Relaxed structures: Fm-3m NaCl(100) on I-42d CuAlTe2(001)

5 cells of NaCl(100) on 2 of CuAlTe2(001), with [031] along [110]; the film is strained by −3.0% and −3.0% in the plane and +1.4% along its normal. The learned potential PET-MAD placed the film on the substrate, for up to three pairs of terminations. DFT then relaxed up to 6 Å on each side of the interface, with the rest of the substrate held and the rest of the film rigid, and the same atoms of each slab alone.

The interface (14 Al, 35 Cl, 14 Cu, 35 Na and 28 Te atoms), relaxed in r2SCAN+rVV10:
126
Lattice="6.0173 6.0173 0 -6.0173 6.0173 0 0 0 56" pbc="T T F"
Te -1.604 4.869 6.98
Te 4.414 4.869 6.98
Cu -2.387 3.642 8.978
Cu 3.63 3.642 8.978
Al -0.543 5.573 9.072
Al 5.474 5.573 9.072
Te -1.598 1.603 10.341
Te -4.499 4.511 10.299
Te 1.518 4.511 10.299
Te -1.598 7.62 10.341
Al 0.026 3.001 11.846
Cu -3.025 6.016 11.798
Cu 2.993 6.016 11.798
Al 0.026 9.018 11.846
Te -1.504 4.566 13.328
Te 4.513 4.566 13.328
Te -4.513 7.468 13.328
Te 1.504 7.468 13.328
Cu 0 0 14.823
Al -3.009 3.009 14.823
Al 3.009 3.009 14.823
Cu 0 6.017 14.823
Te -1.451 1.504 16.318
Te 1.451 4.513 16.318
Te -1.451 7.522 16.318
Te 1.451 10.53 16.318
Cu 0 3.009 17.813
Al -3.009 6.017 17.813
Al 3.009 6.017 17.813
Cu 0 9.026 17.813
Te 1.504 1.558 19.308
Te -1.504 4.459 19.308
Te 1.504 7.575 19.308
Te -1.504 10.477 19.308
Al 0 0 20.803
Cu -3.009 3.009 20.803
Cu 3.009 3.009 20.803
Al 0 6.017 20.803
Te -4.459 4.513 22.298
Te 1.558 4.513 22.298
Te -1.558 7.522 22.298
Te 4.459 7.522 22.298
Al 0.009 2.973 23.79
Cu -3.002 6.037 23.829
Cu 3.015 6.035 23.819
Al 0.005 8.998 23.781
Te -1.403 4.607 25.296
Te 1.516 7.505 25.333
Te -1.42 10.613 25.283
Te -4.512 7.486 25.363
Al -3.447 3.552 26.584
Al 2.553 3.56 26.585
Cu 0.614 5.409 26.655
Cu 0.59 11.403 26.668
Te 1.955 4.766 28.639
Te -4.224 4.566 28.677
Cl 1.532 2.356 32.028
Cl -2.093 3.561 32.004
Cl 2.733 5.972 32.043
Cl -0.872 7.173 31.989
Na -0.879 1.167 32.131
Na 0.316 4.757 32.097
Na -3.274 5.979 32.114
Na 1.52 8.382 32.103
Na -2.079 9.575 32.125
Cl 0.319 10.799 32.062
Cl -0.878 1.161 34.898
Na 1.532 2.361 34.864
Na -2.081 3.566 34.859
Cl 0.325 4.767 34.882
Cl -3.277 5.974 34.89
Na 2.732 5.97 34.873
Na -0.871 7.176 34.855
Cl 1.532 8.379 34.887
Cl -2.077 9.581 34.894
Na 0.33 10.789 34.88
Na -0.874 1.158 37.702
Cl 1.533 2.362 37.702
Cl -2.077 3.565 37.702
Na 0.33 4.769 37.702
Na -3.281 5.972 37.702
Cl 2.737 5.972 37.702
Cl -0.874 7.176 37.702
Na 1.533 8.379 37.702
Na -2.077 9.582 37.702
Cl 0.33 10.786 37.702
Cl -0.874 1.158 40.516
Na 1.533 2.362 40.516
Na -2.077 3.565 40.516
Cl 0.33 4.769 40.516
Cl -3.281 5.972 40.516
Na 2.737 5.972 40.516
Na -0.874 7.176 40.516
Cl 1.533 8.379 40.516
Cl -2.077 9.582 40.516
Na 0.33 10.786 40.516
Na -0.874 1.158 43.33
Cl 1.533 2.362 43.33
Cl -2.077 3.565 43.33
Na 0.33 4.769 43.33
Na -3.281 5.972 43.33
Cl 2.737 5.972 43.33
Cl -0.874 7.176 43.33
Na 1.533 8.379 43.33
Na -2.077 9.582 43.33
Cl 0.33 10.786 43.33
Cl -0.869 1.161 46.129
Cl 0.335 4.771 46.129
Cl -3.276 5.975 46.129
Cl 1.538 8.382 46.129
Cl -2.072 9.585 46.129
Na 1.542 2.368 46.161
Na -2.068 3.572 46.161
Na 2.746 5.979 46.161
Na -0.865 7.182 46.161
Na 0.339 10.792 46.161
Na -0.871 1.161 48.898
Na 0.332 4.771 48.898
Na -3.278 5.974 48.898
Na 1.536 8.381 48.898
Na -2.075 9.585 48.898
Cl 1.536 2.363 49.015
Cl -2.075 3.567 49.015
Cl 2.739 5.973 49.015
Cl -0.871 7.177 49.015
Cl 0.332 10.787 49.015

The strained slab of Fm-3m NaCl(100) alone (35 Cl and 35 Na atoms), relaxed in r2SCAN+rVV10:
70
Lattice="6.0173 6.0173 0 -6.0173 6.0173 0 0 0 30.24" pbc="T T F"
Cl 1.542 2.364 6.628
Cl -2.068 3.568 6.626
Cl 2.747 5.974 6.63
Cl -0.865 7.178 6.624
Cl 0.338 10.787 6.626
Na -0.866 1.161 6.743
Na 0.339 4.772 6.747
Na -3.274 5.974 6.747
Na 1.542 8.382 6.749
Na -2.07 9.586 6.75
Cl -0.868 1.159 9.504
Na 1.539 2.364 9.471
Na -2.072 3.568 9.46
Cl 0.335 4.77 9.503
Cl -3.276 5.972 9.506
Na 2.74 5.973 9.473
Na -0.867 7.176 9.456
Cl 1.539 8.379 9.505
Cl -2.071 9.581 9.506
Na 0.336 10.785 9.464
Na -0.868 1.159 12.303
Cl 1.538 2.362 12.303
Cl -2.072 3.566 12.303
Na 0.335 4.769 12.303
Na -3.275 5.973 12.303
Cl 2.742 5.973 12.303
Cl -0.868 7.176 12.303
Na 1.538 8.379 12.303
Na -2.072 9.583 12.303
Cl 0.335 10.786 12.303
Cl -0.868 1.159 15.117
Na 1.538 2.362 15.117
Na -2.072 3.566 15.117
Cl 0.335 4.769 15.117
Cl -3.275 5.973 15.117
Na 2.742 5.973 15.117
Na -0.868 7.176 15.117
Cl 1.538 8.379 15.117
Cl -2.072 9.583 15.117
Na 0.335 10.786 15.117
Na -0.868 1.159 17.931
Cl 1.538 2.362 17.931
Cl -2.072 3.566 17.931
Na 0.335 4.769 17.931
Na -3.275 5.973 17.931
Cl 2.742 5.973 17.931
Cl -0.868 7.176 17.931
Na 1.538 8.379 17.931
Na -2.072 9.583 17.931
Cl 0.335 10.786 17.931
Cl -0.864 1.162 20.73
Cl 0.34 4.772 20.73
Cl -3.271 5.975 20.73
Cl 1.543 8.382 20.73
Cl -2.067 9.586 20.73
Na 1.547 2.369 20.762
Na -2.063 3.572 20.762
Na 2.751 5.979 20.762
Na -0.86 7.182 20.762
Na 0.344 10.793 20.762
Na -0.866 1.161 23.498
Na 0.337 4.771 23.498
Na -3.273 5.975 23.498
Na 1.541 8.382 23.498
Na -2.07 9.585 23.498
Cl 1.541 2.364 23.616
Cl -2.069 3.567 23.616
Cl 2.745 5.974 23.616
Cl -0.866 7.177 23.616
Cl 0.338 10.788 23.616
